Relaxed crystal structures

ScMnB4 (Pbam), relaxed in r2SCAN:
{"group": "Pbam", "cell": {"a": 5.809, "b": 11.235, "c": 3.231}, "sites": [["Sc", "4g", 0.129, 0.1491, 0], ["Mn", "4g", 0.1328, 0.4123, 0], ["B", "4h", 0.2897, 0.3137, 0.5], ["B", "4h", 0.3664, 0.4684, 0.5], ["B", "4h", 0.3846, 0.0482, 0.5], ["B", "4h", 0.4771, 0.194, 0.5]]}

MgMnB4 (Pbam), no spin, relaxed in r2SCAN:
{"group": "Pbam", "cell": {"a": 5.766, "b": 11.107, "c": 3.206}, "sites": [["Mg", "4g", 0.1228, 0.152, 0], ["Mn", "4g", 0.1239, 0.42, 0], ["B", "4h", 0.288, 0.3156, 0.5], ["B", "4h", 0.3664, 0.468, 0.5], ["B", "4h", 0.3844, 0.0495, 0.5], ["B", "4h", 0.4814, 0.1952, 0.5]]}

TiMnB4 (Pbam), relaxed in r2SCAN:
{"group": "Pbam", "cell": {"a": 5.747, "b": 11.09, "c": 3.095}, "sites": [["Ti", "4g", 0.1301, 0.1473, 0], ["Mn", "4g", 0.1344, 0.4109, 0], ["B", "4h", 0.2958, 0.312, 0.5], ["B", "4h", 0.3697, 0.4692, 0.5], ["B", "4h", 0.3819, 0.0499, 0.5], ["B", "4h", 0.4794, 0.1968, 0.5]]}

ZrNbMn2B8 (P2/m), relaxed in r2SCAN:
{"group": "P2/m", "cell": {"a": 11.214, "b": 3.236, "c": 5.77, "beta": 90.2}, "sites": [["Zr", "2m", 0.1502, 0, 0.1298], ["Nb", "2m", 0.3475, 0, 0.632], ["Mn", "2m", 0.4121, 0, 0.1338], ["Mn", "2m", 0.0889, 0, 0.6311], ["B", "2n", 0.3131, 0.5, 0.2943], ["B", "2n", 0.1885, 0.5, 0.7897], ["B", "2n", 0.4666, 0.5, 0.3698], ["B", "2n", 0.0321, 0.5, 0.8656], ["B", "2n", 0.0478, 0.5, 0.3856], ["B", "2n", 0.4519, 0.5, 0.8808], ["B", "2n", 0.1945, 0.5, 0.4774], ["B", "2n", 0.3071, 0.5, 0.9746]]}

TaMnB2 (Pnma), relaxed in r2SCAN:
{"group": "Pnma", "cell": {"a": 5.374, "b": 4.934, "c": 5.879}, "sites": [["Ta", "4c", 0.0005, 0.25, 0.6684], ["Mn", "4c", 0.1732, 0.25, 0.1844], ["B", "8d", 0.3482, 0.0694, 0.4613]]}

ScMnB3C (Pbam), relaxed in r2SCAN:
{"group": "Pbam", "cell": {"a": 5.665, "b": 10.665, "c": 3.352}, "sites": [["Sc", "4g", 0.12, 0.1473, 0], ["Mn", "4g", 0.1356, 0.4111, 0], ["B", "4h", 0.2851, 0.3105, 0.5], ["B", "4h", 0.3618, 0.4696, 0.5], ["B", "4h", 0.389, 0.0531, 0.5], ["C", "4h", 0.4777, 0.1958, 0.5]]}

HfMnB4 (Cmmm), relaxed in r2SCAN:
{"group": "Cmmm", "cell": {"a": 7.12, "b": 9.071, "c": 3.257}, "sites": [["Hf", "4i", 0, 0.2996, 0], ["Mn", "4g", 0.1751, 0, 0], ["B", "4h", 0.3793, 0, 0.5], ["B", "8q", 0.2244, 0.1583, 0.5], ["B", "4j", 0, 0.094, 0.5]]}

HfMnB4 (P6/mmm), relaxed in r2SCAN:
{"group": "P6/mmm", "cell": {"a": 3.082, "c": 6.459}, "sites": [["Hf", "1a", 0, 0, 0], ["Mn", "1b", 0, 0, 0.5], ["B", "4h", "1/3", "2/3", 0.268]]}
